Relaxed surfaces of LiNbO2F2 (P21/c)

Miller indices refer to the conventional cell with roughly a = 7.9 Å, b = 5.1 Å, c = 7.5 Å, beta = 102.5°. A slab's termination, or an adsorbate's site, needn't be the most stable one. Unless it was free, the lattice is the bulk crystal's, which may come from another functional.

A (100) slab (16 F, 8 Li, 8 Nb and 16 O atoms), relaxed in r2SCAN+rVV10:
48
Lattice="5.0052 0 0 0 7.3764 0 0 0 27.9241" pbc="T T F"
F 2.834 1.297 7.439
F 4.673 4.985 7.439
F 0.325 0.3 8.1
Li 1.283 2.206 8.093
F 2.178 3.988 8.1
Li 1.219 5.894 8.093
O 4.511 2.673 8.94
O 2.997 6.361 8.94
Nb 3.644 0.669 9.118
Nb 3.864 4.358 9.118
O 2.115 1.551 9.941
O 0.387 5.239 9.941
O 4.617 0.596 10.773
O 2.891 4.284 10.773
Nb 1.145 1.452 11.582
Nb 1.358 5.141 11.582
O 0.513 3.14 11.767
O 1.99 6.828 11.767
F 2.826 1.825 12.606
F 4.682 5.513 12.606
Li 3.801 3.586 12.859
Li 3.707 7.274 12.859
F 0.384 0.839 13.346
F 2.119 4.527 13.346
F 4.621 3.384 14.578
F 2.887 7.072 14.578
Li 1.204 0.637 15.065
Li 1.299 4.326 15.065
F 2.179 2.398 15.318
F 0.323 6.087 15.318
O 4.492 1.083 16.157
O 3.015 4.772 16.157
Nb 3.86 2.771 16.342
Nb 3.647 6.459 16.342
O 0.388 3.627 17.151
O 2.114 7.316 17.151
O 2.89 2.672 17.983
O 4.618 6.361 17.983
Nb 1.361 3.554 18.807
Nb 1.141 7.242 18.807
O 0.494 1.55 18.984
O 2.008 5.239 18.984
F 2.828 0.235 19.825
Li 3.722 2.018 19.831
F 4.68 3.924 19.825
Li 3.786 5.706 19.831
F 2.171 2.926 20.485
F 0.332 6.614 20.485

A (100) slab (24 F, 12 Li, 12 Nb and 24 O atoms), relaxed in r2SCAN+rVV10 with the first 28 atoms held:
72
Lattice="5.0052 0 0 0 7.3764 0 0 0 35.1134" pbc="T T F"
F 0.397 0.839 13.345
F 2.105 4.528 13.345
F 4.608 3.384 14.579
F 2.9 7.072 14.579
Li 1.213 0.635 15.059
Li 1.29 4.324 15.059
F 2.173 2.4 15.316
F 0.33 6.089 15.316
O 4.495 1.089 16.157
O 3.013 4.777 16.157
Nb 3.844 2.767 16.346
Nb 3.664 6.455 16.346
O 0.385 3.649 17.124
O 2.118 7.337 17.124
O 2.888 2.686 17.989
O 4.62 6.374 17.989
Nb 1.341 3.567 18.768
Nb 1.162 7.256 18.768
O 0.51 1.557 18.957
O 1.993 5.246 18.957
F 2.832 0.246 19.798
F 4.676 3.934 19.798
Li 3.793 2.011 20.055
Li 3.715 5.699 20.055
F 2.105 2.951 20.534
F 0.397 6.639 20.534
F 4.608 1.807 21.769
F 2.9 5.495 21.769
F 2.835 1.298 7.436
F 4.673 4.986 7.436
F 0.326 0.301 8.096
Li 1.284 2.207 8.091
F 2.177 3.989 8.096
Li 1.219 5.895 8.091
O 4.511 2.674 8.936
O 2.997 6.362 8.936
Nb 3.646 0.671 9.115
Nb 3.862 4.359 9.115
O 2.117 1.553 9.937
O 0.385 5.241 9.937
O 4.619 0.597 10.771
O 2.889 4.285 10.771
Nb 1.147 1.454 11.579
Nb 1.356 5.142 11.579
O 0.512 3.141 11.762
O 1.991 6.829 11.762
F 2.829 1.827 12.602
F 4.679 5.515 12.602
Li 3.801 3.588 12.858
Li 3.706 7.276 12.858
Li 1.299 2.747 22.255
Li 1.204 6.435 22.255
F 2.176 0.819 22.512
F 0.326 4.508 22.512
O 3.014 3.194 23.351
O 4.493 6.882 23.351
Nb 3.858 1.192 23.535
Nb 3.649 4.881 23.535
O 0.386 2.05 24.343
O 2.116 5.738 24.343
O 2.888 1.093 25.176
O 4.62 4.782 25.176
Nb 1.36 1.975 25.999
Nb 1.143 5.664 25.999
O 2.008 3.66 26.177
O 0.495 7.349 26.177
Li 3.722 0.439 27.022
F 4.679 2.345 27.017
Li 3.786 4.127 27.022
F 2.829 6.034 27.017
F 2.171 1.348 27.677
F 0.332 5.036 27.677
